Relaxed structures: CuAlSiTe4

Biaxial strain was applied to CuAlSiTe4 in the (001) plane. Positive strain is tensile. The atoms and the rest of the lattice relaxed, so that the only stress is the imposed one.

CuAlSiTe4 (I-4), -1% biaxial strain in the (001) plane, relaxed in HSE06 (VASP):
{"group": "I-4", "cell": {"a": 6.037, "c": 11.328}, "sites": [["Al", "2b", 0, 0, 0.5], ["Cu", "2a", 0, 0, 0], ["Si", "2d", 0, 0.5, 0.75], ["Te", "8g", 0.246, 0.7502, 0.1331]]}

CuAlSiTe4 (I-4), -1% biaxial strain in the (001) plane, relaxed in PBEsol (VASP):
{"group": "I-4", "cell": {"a": 5.909, "c": 11.385}, "sites": [["Al", "2b", 0, 0, 0.5], ["Cu", "2a", 0, 0, 0], ["Si", "2d", 0, 0.5, 0.75], ["Te", "8g", 0.2332, 0.7457, 0.1341]]}

CuAlSiTe4 (I-4), -1% biaxial strain in the (001) plane, relaxed in r2SCAN (VASP):
{"group": "I-4", "cell": {"a": 6.003, "c": 11.443}, "sites": [["Al", "2b", 0, 0, 0.5], ["Cu", "2a", 0, 0, 0], ["Si", "2d", 0, 0.5, 0.75], ["Te", "8g", 0.242, 0.7504, 0.132]]}

CuAlSiTe4 (I-4), -2% biaxial strain in the (001) plane, relaxed in HSE06 (VASP):
{"group": "I-4", "cell": {"a": 5.976, "c": 11.442}, "sites": [["Al", "2b", 0, 0, 0.5], ["Cu", "2a", 0, 0, 0], ["Si", "2d", 0, 0.5, 0.75], ["Te", "8g", 0.2439, 0.7487, 0.1334]]}

CuAlSiTe4 (I-4), -2% biaxial strain in the (001) plane, relaxed in PBEsol (VASP):
{"group": "I-4", "cell": {"a": 5.85, "c": 11.511}, "sites": [["Al", "2b", 0, 0, 0.5], ["Cu", "2a", 0, 0, 0], ["Si", "2d", 0, 0.5, 0.75], ["Te", "8g", 0.2312, 0.7439, 0.1343]]}

CuAlSiTe4 (I-4), -2% biaxial strain in the (001) plane, relaxed in r2SCAN (VASP):
{"group": "I-4", "cell": {"a": 5.943, "c": 11.565}, "sites": [["Al", "2b", 0, 0, 0.5], ["Cu", "2a", 0, 0, 0], ["Si", "2d", 0, 0.5, 0.75], ["Te", "8g", 0.24, 0.7488, 0.1322]]}

CuAlSiTe4 (I-4), -3% biaxial strain in the (001) plane, relaxed in HSE06 (VASP):
{"group": "I-4", "cell": {"a": 5.915, "c": 11.59}, "sites": [["Al", "2b", 0, 0, 0.5], ["Cu", "2a", 0, 0, 0], ["Si", "2d", 0, 0.5, 0.75], ["Te", "8g", 0.2419, 0.7472, 0.1335]]}

CuAlSiTe4 (I-4), -3% biaxial strain in the (001) plane, relaxed in PBEsol (VASP):
{"group": "I-4", "cell": {"a": 5.79, "c": 11.634}, "sites": [["Al", "2b", 0, 0, 0.5], ["Cu", "2a", 0, 0, 0], ["Si", "2d", 0, 0.5, 0.75], ["Te", "8g", 0.2292, 0.7421, 0.1344]]}

CuAlSiTe4 (I-4), -3% biaxial strain in the (001) plane, relaxed in r2SCAN (VASP):
{"group": "I-4", "cell": {"a": 5.882, "c": 11.683}, "sites": [["Al", "2b", 0, 0, 0.5], ["Cu", "2a", 0, 0, 0], ["Si", "2d", 0, 0.5, 0.75], ["Te", "8g", 0.238, 0.7472, 0.1325]]}

CuAlSiTe4 (I-4), -3% biaxial strain in the (001) plane, other dimensions held, relaxed in HSE06 (VASP):
{"group": "I-4", "cell": {"a": 5.915, "c": 11.238}, "sites": [["Al", "2b", 0, 0, 0.5], ["Cu", "2a", 0, 0, 0], ["Si", "2d", 0, 0.5, 0.75], ["Te", "8g", 0.2396, 0.7454, 0.1348]]}

CuAlSiTe4 (I-4), -3% biaxial strain in the (001) plane, other dimensions held, relaxed in PBEsol (VASP):
{"group": "I-4", "cell": {"a": 5.79, "c": 11.259}, "sites": [["Al", "2b", 0, 0, 0.5], ["Cu", "2a", 0, 0, 0], ["Si", "2d", 0, 0.5, 0.75], ["Te", "8g", 0.2269, 0.74, 0.136]]}

CuAlSiTe4 (I-4), -3% biaxial strain in the (001) plane, other dimensions held, relaxed in r2SCAN (VASP):
{"group": "I-4", "cell": {"a": 5.882, "c": 11.318}, "sites": [["Al", "2b", 0, 0, 0.5], ["Cu", "2a", 0, 0, 0], ["Si", "2d", 0, 0.5, 0.75], ["Te", "8g", 0.2359, 0.7454, 0.1338]]}
